Relaxed structures from a DFT study of RhCl3 adsorbed on Al/Rh-terminated RhAl(110)

They can include metastable forms and reference structures, such as a clean host or a free molecule. Learned potentials proposed many of the starting structures, and made any amorphous part.

A slab (Al32Cl3Rh33), relaxed in rev-vdW-DF2 with the first 32 atoms held:
68
Lattice="10.3569 0 0 -3.4523 9.7646 0 0 0 25" pbc="T T F"
Rh 0.863 1.221 6
Al 3.452 1.221 6
Rh 6.042 1.221 6
Al 8.631 1.221 6
Al 0 3.662 6
Rh 2.589 3.662 6
Al 5.178 3.662 6
Rh 7.768 3.662 6
Rh -0.863 6.103 6
Al 1.726 6.103 6
Rh 4.315 6.103 6
Al 6.905 6.103 6
Al -1.726 8.544 6
Rh 0.863 8.544 6
Al 3.452 8.544 6
Rh 6.042 8.544 6
Al 0 0 8.114
Rh 2.589 0 8.114
Al 5.178 0 8.114
Rh 7.768 0 8.114
Rh -0.863 2.441 8.114
Al 1.726 2.441 8.114
Rh 4.315 2.441 8.114
Al 6.905 2.441 8.114
Al -1.726 4.882 8.114
Rh 0.863 4.882 8.114
Al 3.452 4.882 8.114
Rh 6.042 4.882 8.114
Rh -2.589 7.324 8.114
Al 0 7.324 8.114
Rh 2.589 7.324 8.114
Al 5.179 7.324 8.114
Rh 0.834 1.242 10.15
Al 3.444 1.227 10.225
Rh 6.024 1.212 10.215
Al 8.622 1.221 10.225
Al -0.003 3.675 10.245
Rh 2.611 3.665 10.217
Rh 7.759 3.667 10.172
Rh -0.868 6.119 10.216
Al 1.736 6.106 10.234
Rh 4.317 6.092 10.207
Rh 0.861 8.547 10.207
Rh 6.052 8.526 10.195
Al -1.739 8.553 10.234
Al 5.182 3.65 10.255
Al 6.908 6.109 10.251
Al 3.447 8.532 10.255
Rh 7.774 0.017 12.232
Rh 2.454 0.102 12.194
Rh 9.451 2.455 12.244
Rh 6.061 4.885 12.244
Rh 4.237 2.426 12.29
Rh 0.824 4.961 12.251
Rh 2.58 7.295 12.265
Rh 7.724 7.403 12.303
Al 10.313 0.062 12.433
Al 6.892 2.438 12.38
Al 1.644 2.479 12.381
Al -1.723 4.884 12.375
Al 5.169 7.338 12.407
Al 0.004 7.396 12.424
Al 3.52 4.819 12.491
Al 1.758 9.697 12.466
Rh 0.2 9.059 14.329
Cl 2.301 5.479 14.355
Cl 4.689 1.365 14.6
Cl -1.343 7.319 14.591

A slab (Al32Cl3Rh33, net moment 0.4 μB), relaxed in rev-vdW-DF2 with the first 32 atoms held:
68
Lattice="10.3569 0 0 -3.4523 9.7646 0 0 0 25" pbc="T T F"
Rh 0.863 1.221 6
Al 3.452 1.221 6
Rh 6.042 1.221 6
Al 8.631 1.221 6
Al 0 3.662 6
Rh 2.589 3.662 6
Al 5.178 3.662 6
Rh 7.768 3.662 6
Rh -0.863 6.103 6
Al 1.726 6.103 6
Rh 4.315 6.103 6
Al 6.905 6.103 6
Al -1.726 8.544 6
Rh 0.863 8.544 6
Al 3.452 8.544 6
Rh 6.042 8.544 6
Al 0 0 8.114
Rh 2.589 0 8.114
Al 5.178 0 8.114
Rh 7.768 0 8.114
Rh -0.863 2.441 8.114
Al 1.726 2.441 8.114
Rh 4.315 2.441 8.114
Al 6.905 2.441 8.114
Al -1.726 4.882 8.114
Rh 0.863 4.882 8.114
Al 3.452 4.882 8.114
Rh 6.042 4.882 8.114
Rh -2.589 7.324 8.114
Al 0 7.324 8.114
Rh 2.589 7.324 8.114
Al 5.179 7.324 8.114
Rh 0.843 1.22 10.215
Al 3.451 1.223 10.227
Rh 6.024 1.233 10.156
Al 8.623 1.229 10.236
Rh 2.579 3.669 10.169
Al 5.176 3.662 10.228
Rh 7.793 3.653 10.199
Rh -0.875 6.111 10.197
Rh 4.309 6.122 10.215
Rh 0.88 8.523 10.199
Al 3.441 8.548 10.235
Rh 6.052 8.537 10.21
Al -0.001 3.66 10.259
Al 1.728 6.105 10.259
Al 6.916 6.103 10.259
Al -1.722 8.534 10.259
Rh 2.602 0.023 12.223
Rh 7.659 0.076 12.2
Rh 4.29 2.459 12.241
Rh 0.874 4.875 12.249
Rh 6.024 4.862 12.223
Rh 9.409 2.451 12.309
Rh 2.551 7.4 12.309
Al 5.146 0.068 12.448
Al 1.739 2.449 12.384
Al 6.83 2.448 12.448
Al 3.449 4.868 12.385
Al 8.636 4.859 12.424
Rh -2.513 7.27 12.352
Al 0.023 7.327 12.424
Al 5.224 7.316 12.384
Al -3.43 9.723 12.385
Rh 5.474 8.936 14.306
Cl -0.39 1.283 14.53
Cl 3.824 7.26 14.534
Cl 7.514 7.496 14.798

A slab (Al32Cl3Rh33, net moment 0.4 μB), relaxed in rev-vdW-DF2 with the first 32 atoms held:
68
Lattice="10.3569 0 0 -3.4523 9.7646 0 0 0 25" pbc="T T F"
Rh 0.863 1.221 6
Al 3.452 1.221 6
Rh 6.042 1.221 6
Al 8.631 1.221 6
Al 0 3.662 6
Rh 2.589 3.662 6
Al 5.178 3.662 6
Rh 7.768 3.662 6
Rh -0.863 6.103 6
Al 1.726 6.103 6
Rh 4.315 6.103 6
Al 6.905 6.103 6
Al -1.726 8.544 6
Rh 0.863 8.544 6
Al 3.452 8.544 6
Rh 6.042 8.544 6
Al 0 0 8.114
Rh 2.589 0 8.114
Al 5.178 0 8.114
Rh 7.768 0 8.114
Rh -0.863 2.441 8.114
Al 1.726 2.441 8.114
Rh 4.315 2.441 8.114
Al 6.905 2.441 8.114
Al -1.726 4.882 8.114
Rh 0.863 4.882 8.114
Al 3.452 4.882 8.114
Rh 6.042 4.882 8.114
Rh -2.589 7.324 8.114
Al 0 7.324 8.114
Rh 2.589 7.324 8.114
Al 5.179 7.324 8.114
Rh 0.881 1.208 10.156
Al 3.454 1.219 10.227
Rh 6.062 1.222 10.216
Al 8.639 1.212 10.236
Al 0.011 3.657 10.236
Rh 2.572 3.683 10.199
Rh 7.758 3.669 10.21
Rh -0.857 6.084 10.216
Rh 4.327 6.095 10.197
Al -1.724 8.544 10.227
Rh 0.873 8.537 10.169
Rh 6.016 8.554 10.199
Al 5.175 3.672 10.259
Al 1.725 6.101 10.259
Al 6.894 6.103 10.259
Al 3.454 8.546 10.259
Rh -0.755 2.366 12.202
Rh 4.302 2.418 12.223
Rh -2.571 7.345 12.223
Rh 2.579 7.331 12.249
Rh -0.837 9.746 12.241
Rh 0.903 4.806 12.309
Rh 4.401 9.754 12.309
Al 1.758 2.373 12.448
Al 6.883 2.484 12.385
Al 3.43 4.879 12.424
Rh 5.967 4.937 12.351
Al 8.585 4.89 12.384
Al 0.005 7.338 12.386
Al 5.174 7.347 12.424
Al -3.378 9.758 12.448
Al 1.714 9.756 12.385
Rh 8.326 3.271 14.305
Cl 7.292 1.159 14.528
Cl -0.383 4.949 14.529
Cl 6.289 4.721 14.8

A slab (Al32Cl3Rh33), relaxed in rev-vdW-DF2 with the first 32 atoms held:
68
Lattice="10.3569 0 0 -3.4523 9.7646 0 0 0 25" pbc="T T F"
Rh 0.863 1.221 6
Al 3.452 1.221 6
Rh 6.042 1.221 6
Al 8.631 1.221 6
Al 0 3.662 6
Rh 2.589 3.662 6
Al 5.178 3.662 6
Rh 7.768 3.662 6
Rh -0.863 6.103 6
Al 1.726 6.103 6
Rh 4.315 6.103 6
Al 6.905 6.103 6
Al -1.726 8.544 6
Rh 0.863 8.544 6
Al 3.452 8.544 6
Rh 6.042 8.544 6
Al 0 0 8.114
Rh 2.589 0 8.114
Al 5.178 0 8.114
Rh 7.768 0 8.114
Rh -0.863 2.441 8.114
Al 1.726 2.441 8.114
Rh 4.315 2.441 8.114
Al 6.905 2.441 8.114
Al -1.726 4.882 8.114
Rh 0.863 4.882 8.114
Al 3.452 4.882 8.114
Rh 6.042 4.882 8.114
Rh -2.589 7.324 8.114
Al 0 7.324 8.114
Rh 2.589 7.324 8.114
Al 5.179 7.324 8.114
Rh 0.847 1.224 10.199
Al 3.458 1.221 10.221
Rh 6.047 1.22 10.184
Rh 2.587 3.66 10.179
Rh 7.774 3.66 10.203
Rh -0.85 6.103 10.207
Al 1.721 6.096 10.224
Rh 4.326 6.109 10.201
Al 6.913 6.11 10.238
Al -1.724 8.541 10.242
Rh 0.865 8.53 10.197
Rh 6.034 8.55 10.188
Al 8.623 1.214 10.25
Al 0.005 3.653 10.284
Al 5.189 3.665 10.258
Al 3.441 8.55 10.264
Rh 2.632 0.035 12.223
Rh 4.306 2.428 12.248
Rh -2.535 7.278 12.241
Rh 7.699 0.042 12.269
Rh 9.421 2.418 12.31
Rh 0.961 4.857 12.275
Rh 6.121 4.9 12.296
Rh 2.588 7.226 12.251
Al -3.346 9.729 12.345
Al 1.728 2.439 12.42
Al 6.844 2.464 12.406
Al 3.531 4.827 12.354
Al -1.65 4.858 12.375
Al 5.093 7.367 12.358
Al 1.73 9.757 12.409
Al -0.066 7.392 12.471
Rh 6.053 8.569 14.21
Cl 1.105 6.591 14.324
Cl 9.456 1.12 14.584
Cl 6.107 6.248 14.57

A slab (Al32Cl3Rh33), relaxed in rev-vdW-DF2 with the first 32 atoms held:
68
Lattice="10.3569 0 0 -3.4523 9.7646 0 0 0 25" pbc="T T F"
Rh 0.863 1.221 6
Al 3.452 1.221 6
Rh 6.042 1.221 6
Al 8.631 1.221 6
Al 0 3.662 6
Rh 2.589 3.662 6
Al 5.178 3.662 6
Rh 7.768 3.662 6
Rh -0.863 6.103 6
Al 1.726 6.103 6
Rh 4.315 6.103 6
Al 6.905 6.103 6
Al -1.726 8.544 6
Rh 0.863 8.544 6
Al 3.452 8.544 6
Rh 6.042 8.544 6
Al 0 0 8.114
Rh 2.589 0 8.114
Al 5.178 0 8.114
Rh 7.768 0 8.114
Rh -0.863 2.441 8.114
Al 1.726 2.441 8.114
Rh 4.315 2.441 8.114
Al 6.905 2.441 8.114
Al -1.726 4.882 8.114
Rh 0.863 4.882 8.114
Al 3.452 4.882 8.114
Rh 6.042 4.882 8.114
Rh -2.589 7.324 8.114
Al 0 7.324 8.114
Rh 2.589 7.324 8.114
Al 5.179 7.324 8.114
Rh 0.871 1.214 10.233
Al 3.463 1.218 10.25
Rh 6.05 1.211 10.178
Al 8.623 1.214 10.229
Rh 2.572 3.681 10.21
Al 5.188 3.668 10.227
Rh 7.768 3.655 10.174
Rh -0.842 6.081 10.209
Rh 4.317 6.106 10.183
Al 6.903 6.096 10.237
Al -1.728 8.543 10.236
Al 3.454 8.537 10.24
Rh 6.043 8.547 10.185
Rh 0.857 8.552 10.191
Al -0.008 3.656 10.253
Al 1.732 6.098 10.258
Rh 4.387 2.453 12.227
Rh 6.04 4.88 12.247
Rh -2.576 7.305 12.218
Rh 2.599 7.314 12.249
Rh 4.32 9.747 12.244
Rh 9.447 2.461 12.253
Al 0.03 7.296 12.349
Rh -0.786 9.681 12.283
Al 5.215 0.003 12.432
Al 1.869 2.414 12.36
Rh 0.894 4.801 12.354
Al 3.496 4.891 12.446
Al 5.19 7.309 12.444
Al 6.865 9.763 12.423
Al 6.933 2.457 12.456
Al 8.566 4.878 12.481
Cl 1.302 0.47 14.391
Rh 0.515 2.761 14.414
Cl -0.07 4.966 14.597
Cl -0.085 2.236 16.545

A slab (Al32Cl3Rh33), relaxed in rev-vdW-DF2 with the first 32 atoms held:
68
Lattice="10.3569 0 0 -3.4523 9.7646 0 0 0 25" pbc="T T F"
Rh 0.863 1.221 6
Al 3.452 1.221 6
Rh 6.042 1.221 6
Al 8.631 1.221 6
Al 0 3.662 6
Rh 2.589 3.662 6
Al 5.178 3.662 6
Rh 7.768 3.662 6
Rh -0.863 6.103 6
Al 1.726 6.103 6
Rh 4.315 6.103 6
Al 6.905 6.103 6
Al -1.726 8.544 6
Rh 0.863 8.544 6
Al 3.452 8.544 6
Rh 6.042 8.544 6
Al 0 0 8.114
Rh 2.589 0 8.114
Al 5.178 0 8.114
Rh 7.768 0 8.114
Rh -0.863 2.441 8.114
Al 1.726 2.441 8.114
Rh 4.315 2.441 8.114
Al 6.905 2.441 8.114
Al -1.726 4.882 8.114
Rh 0.863 4.882 8.114
Al 3.452 4.882 8.114
Rh 6.042 4.882 8.114
Rh -2.589 7.324 8.114
Al 0 7.324 8.114
Rh 2.589 7.324 8.114
Al 5.179 7.324 8.114
Rh 0.874 1.226 10.2
Al 3.461 1.227 10.238
Rh 6.056 1.22 10.208
Al 8.627 1.214 10.225
Rh 7.769 3.647 10.197
Rh 2.582 3.667 10.188
Al 5.18 3.658 10.241
Rh -0.858 6.101 10.184
Rh 4.299 6.106 10.2
Al 6.91 6.103 10.221
Rh 0.87 8.542 10.202
Rh 6.039 8.543 10.18
Al -0.012 3.667 10.262
Al 1.718 6.096 10.251
Al -1.715 8.546 10.258
Al 3.458 8.535 10.285
Rh 9.495 2.347 12.249
Rh 4.371 2.396 12.24
Rh 6.085 4.917 12.223
Rh 7.759 7.309 12.247
Rh 2.67 0.017 12.296
Al 3.56 4.846 12.346
Rh 0.794 4.922 12.269
Rh 2.516 7.299 12.311
Rh 4.416 9.741 12.278
Al 1.643 2.484 12.356
Al -1.723 4.872 12.411
Al -0.059 7.345 12.407
Al 5.181 7.321 12.419
Al -3.371 9.709 12.353
Al 1.802 9.74 12.374
Al 6.84 2.508 12.471
Rh 2.601 3.685 14.21
Cl 8.003 1.684 14.322
Cl 2.65 1.363 14.569
Cl 2.557 6.002 14.586
